Relaxed surfaces of IrGeK (P4/nmm)

Miller indices refer to the conventional cell with roughly a = 4.2 Å, c = 7.4 Å. A slab's termination, or an adsorbate's site, needn't be the most stable one. Unless it was free, the lattice is the bulk crystal's, which may come from another functional.

A (001) slab (2 Ge, 2 Ir and 2 K atoms), relaxed in RPBE:
6
Lattice="4.2154 0 0 0 4.2154 0 0 0 21.5533" pbc="T T F"
K 0 2.108 7.829
Ge 2.108 0 9.444
Ir 0 0 10.777
Ir 2.108 2.108 10.777
Ge 0 2.108 12.109
K 2.108 0 13.724

A (001) slab with H added as an adsorbate (8 Ge, 1 H, 8 Ir and 8 K atoms), relaxed in RPBE with the first 16 atoms held:
25
Lattice="8.4307 0 0 0 8.4307 0 0 0 21.5533" pbc="T T F"
K 0 2.108 6.579
K 4.215 2.108 6.579
K 0 6.323 6.579
K 4.215 6.323 6.579
Ge 2.108 0 8.194
Ge 6.323 0 8.194
Ge 2.108 4.215 8.194
Ge 6.323 4.215 8.194
Ir 0 0 9.527
Ir 4.215 0 9.527
Ir 2.108 2.108 9.527
Ir 6.323 2.108 9.527
Ir 0 4.215 9.527
Ir 4.215 4.215 9.527
Ir 2.108 6.323 9.527
Ir 6.323 6.323 9.527
Ge 0 2.108 10.724
Ge 4.215 2.107 10.87
Ge 0 6.323 10.87
Ge 4.215 6.323 10.863
H 0 2.105 12.415
K 2.11 4.217 12.467
K 6.321 4.217 12.467
K 2.108 8.429 12.468
K 6.322 8.429 12.468

A (001) slab with CO added as an adsorbate (1 C, 8 Ge, 8 Ir, 8 K and 1 O atoms), relaxed in RPBE with the first 16 atoms held:
26
Lattice="8.4307 0 0 0 8.4307 0 0 0 21.5533" pbc="T T F"
K 0 2.108 6.579
K 4.215 2.108 6.579
K 0 6.323 6.579
K 4.215 6.323 6.579
Ge 2.108 0 8.194
Ge 6.323 0 8.194
Ge 2.108 4.215 8.194
Ge 6.323 4.215 8.194
Ir 0 0 9.527
Ir 4.215 0 9.527
Ir 2.108 2.108 9.527
Ir 6.323 2.108 9.527
Ir 0 4.215 9.527
Ir 4.215 4.215 9.527
Ir 2.108 6.323 9.527
Ir 6.323 6.323 9.527
Ge 4.215 6.323 10.813
Ge 0 2.105 10.855
Ge 4.215 2.108 10.853
Ge 0 6.324 10.859
K 2.14 0.003 12.445
K 6.294 0.006 12.438
K 2.113 4.2 12.426
K 6.314 4.204 12.431
C 4.173 6.524 13.809
O 4.274 5.475 14.348

A (001) slab with CO added as an adsorbate (1 C, 8 Ge, 8 Ir, 8 K and 1 O atoms), relaxed in RPBE with the first 16 atoms held:
26
Lattice="8.4307 0 0 0 8.4307 0 0 0 21.5533" pbc="T T F"
K 0 2.108 6.579
K 4.215 2.108 6.579
K 0 6.323 6.579
K 4.215 6.323 6.579
Ge 2.108 0 8.194
Ge 6.323 0 8.194
Ge 2.108 4.215 8.194
Ge 6.323 4.215 8.194
Ir 0 0 9.527
Ir 4.215 0 9.527
Ir 2.108 2.108 9.527
Ir 6.323 2.108 9.527
Ir 0 4.215 9.527
Ir 4.215 4.215 9.527
Ir 2.108 6.323 9.527
Ir 6.323 6.323 9.527
Ge 4.215 2.108 10.847
Ge 4.215 6.323 10.847
Ge 0 2.107 10.855
Ge 0 6.324 10.855
K 2.121 0 12.438
K 2.109 4.215 12.424
K 6.319 4.215 12.431
K 6.316 0 12.466
C 4.71 0 15.193
O 3.991 0 16.099
